Relaxed point defects in La2AuSi2 (C2/m)

Each is one defect in a periodic cell, named by the atoms that it adds and removes. Nearby atoms may have rearranged, and its site needn't be the most stable one. Unless it was free, the lattice is the bulk crystal's, which may come from another functional.

One La vacancy (Au12La23Si24, net moment 1.4 μB), relaxed in r2SCAN:
59
Lattice="0.4392 -6.5636 9.7855 5.2487 -4.3846 -9.745 22.3253 -10.9467 -9.605" pbc="T T T"
La 23.388 -15.3 -13.614
Si 25.544 -17.532 -13.354
Si 19.866 -10.955 -13.408
Au 12.54 -8.724 -11.49
Au 23.904 -17.498 -11.359
Au 23.887 -13.081 -11.363
Au 18.24 -10.929 -11.393
La 14.981 -10.911 -11.125
La 26.356 -19.659 -11.016
La 20.671 -13.133 -11.049
Si 17.472 -13.126 -10.459
Si 23.19 -15.293 -10.385
Si 21.419 -10.909 -8.759
Si 15.802 -8.743 -8.771
Si 10.113 -6.54 -8.845
Si 21.51 -15.291 -8.721
La 12.59 -8.738 -8.189
La 6.896 -6.503 -8.217
La 23.988 -17.479 -8.068
La 18.307 -15.304 -8.136
La 18.328 -10.922 -8.078
Au 15.019 -10.928 -7.83
Au 20.741 -13.074 -7.74
Si 7.658 -8.655 -5.867
Si 19.108 -13.164 -5.773
Si 13.369 -10.96 -5.822
Si 24.791 -19.603 -5.728
La 10.063 -6.54 -5.651
La 21.408 -15.326 -5.55
La 15.78 -13.096 -5.598
La 15.765 -8.762 -5.594
La 12.154 -13.195 -3.984
La 6.448 -6.423 -4.025
La 12.266 -8.735 -3.893
La 23.638 -17.454 -3.81
La 17.957 -15.321 -3.85
Si 14.612 -15.292 -3.674
Si 14.587 -10.956 -3.688
Si 8.863 -8.662 -3.727
Au 12.964 -10.942 -1.701
Au 7.247 -8.696 -1.75
La 9.71 -10.905 -1.397
La 4.03 -4.343 -1.388
La 15.424 -13.097 -1.328
Si 12.204 -13.115 -0.757
Si 6.512 -6.515 -0.797
Si 17.912 -15.302 -0.652
Si 6.522 -10.889 -0.72
Si 4.898 -6.535 0.941
Si 10.55 -8.718 0.956
La 7.337 -8.737 1.558
Au 9.818 -10.91 1.891
Au 4.095 -8.752 1.906
Au 4.068 -4.331 1.871
Au 15.492 -13.113 1.968
Si 8.247 -10.901 3.906
Si 13.853 -13.134 3.97
La 4.75 -6.476 4.084
Si 3.66 -8.674 6.037
